Relaxed structures from a DFT study of the aqueous cleavage of the Ge-Sn bond of GeH2(OH)-SnH3 (a cluster model of GeSn) by HF; 3 further explicit waters

They can include metastable forms and fragments. Learned potentials proposed many of the starting structures.

The reactants' complex (1 F, 1 Ge, 13 H, 4 O and 1 Sn atoms, singlet), relaxed in B3LYP-D4 in a continuum of water:
20
pbc="F F F"
O 0.259 0.791 1.778
Ge 0.632 -1.02 1.979
Sn 0.409 -2.258 -0.319
F 1.779 2.121 0.535
O -1.517 0.846 -1.916
O -2.129 1.261 0.705
O 1.195 1.29 -1.986
H 1.103 1.521 1.101
H 2.06 -0.973 2.55
H -0.369 -1.486 3.055
H -1.159 -2.042 -0.975
H 1.575 -1.673 -1.432
H 0.68 -3.935 -0.074
H 1.45 1.618 -1.095
H -1.603 -0.115 -2.023
H -1.961 1.104 -0.262
H -2.781 0.592 0.962
H -0.658 0.952 1.405
H -0.54 1.009 -1.956
H 1.574 0.397 -2.03

The products' complex (1 F, 1 Ge, 13 H, 4 O and 1 Sn atoms, singlet), relaxed in B3LYP-D4 in a continuum of water:
20
pbc="F F F"
O 1.071 0.235 -1.519
Ge -0.153 1.245 -2.337
Sn -1.941 0.743 1.443
F 0.23 1.035 -4.084
O 1.008 -1.78 1.762
O 1.925 0.718 1.046
O 0.305 -2.257 -0.847
H 1.627 0.649 0.106
H 0.164 2.706 -2.043
H -1.565 0.687 -2.191
H -2.123 -0.657 0.479
H -1.15 0.335 2.906
H -3.483 1.401 1.795
H 0.771 -0.703 -1.36
H 0.211 -1.653 2.299
H -1.014 1.909 0.598
H 1.347 -0.864 1.599
H 1.347 1.391 1.436
H 0.539 -2.187 0.113
H 0.883 -2.951 -1.2

An intermediate (1 F, 1 Ge, 13 H, 4 O and 1 Sn atoms, singlet), relaxed in B3LYP-D4 in a continuum of water:
20
pbc="F F F"
O -2.566 -0.489 -0.545
Ge -0.308 -1.297 -1.049
Sn 0.069 -1.479 1.531
F 1.452 -1.773 -1.599
O -1.763 1.949 0.324
O 2.824 0.466 -0.855
O 0.98 1.934 0.608
H -2.989 -0.962 0.189
H -0.32 0.056 -1.771
H -1.051 -2.422 -1.785
H -0.91 -0.361 2.381
H -0.337 -3.066 2.048
H 1.718 -1.191 1.897
H 3.094 0.944 -1.654
H -1.959 2.652 -0.315
H -2.359 0.417 -0.192
H 2.426 -0.371 -1.183
H 1.602 1.39 0.067
H -0.775 1.919 0.377
H 1.171 1.685 1.525

An intermediate (1 F, 1 Ge, 13 H, 4 O and 1 Sn atoms, singlet), relaxed in B3LYP-D4 in a continuum of water:
20
pbc="F F F"
O 0.002 1.403 -1.206
Ge 0.721 0.489 -2.567
Sn 2.078 0.809 2.361
F 0.238 -1.224 -2.236
O -2.404 0.665 -0.231
O -1.397 -0.81 1.565
O 0.31 -2.223 0.337
H 0.595 1.425 -0.41
H -0.045 0.854 -3.83
H 2.244 0.475 -2.502
H 1.597 1.541 0.772
H 0.317 0.548 2.777
H 2.17 -0.83 1.583
H -0.759 -0.227 2.082
H -2.876 1.438 0.118
H -1.573 1.018 -0.645
H -1.857 -0.192 0.863
H -0.762 -1.447 1.035
H 0.306 -1.935 -0.6
H 1.096 -1.776 0.731

An intermediate (1 F, 1 Ge, 13 H, 4 O and 1 Sn atoms, singlet), relaxed in B3LYP-D4 in a continuum of water:
20
pbc="F F F"
O -1.558 0.474 -0.545
Ge -1.448 -1.1 -1.457
Sn 1.546 2.895 -0.86
F -3.222 -1.143 -1.945
O -0.442 0.747 1.683
O 0.85 -1.139 -0.849
O 0.887 -1.478 1.956
H -0.97 0.572 0.79
H -0.83 -0.975 -2.84
H -1.454 -2.298 -0.522
H 1.106 2.504 0.875
H -0.13 2.452 -1.411
H 2.079 1.179 -1.108
H 0.938 -1.33 0.11
H 0.227 1.458 1.417
H 0.086 -0.098 1.872
H 1.277 -0.258 -0.965
H -1.048 1.201 -0.987
H 0.385 -2.218 2.336
H 1.723 -1.447 2.45
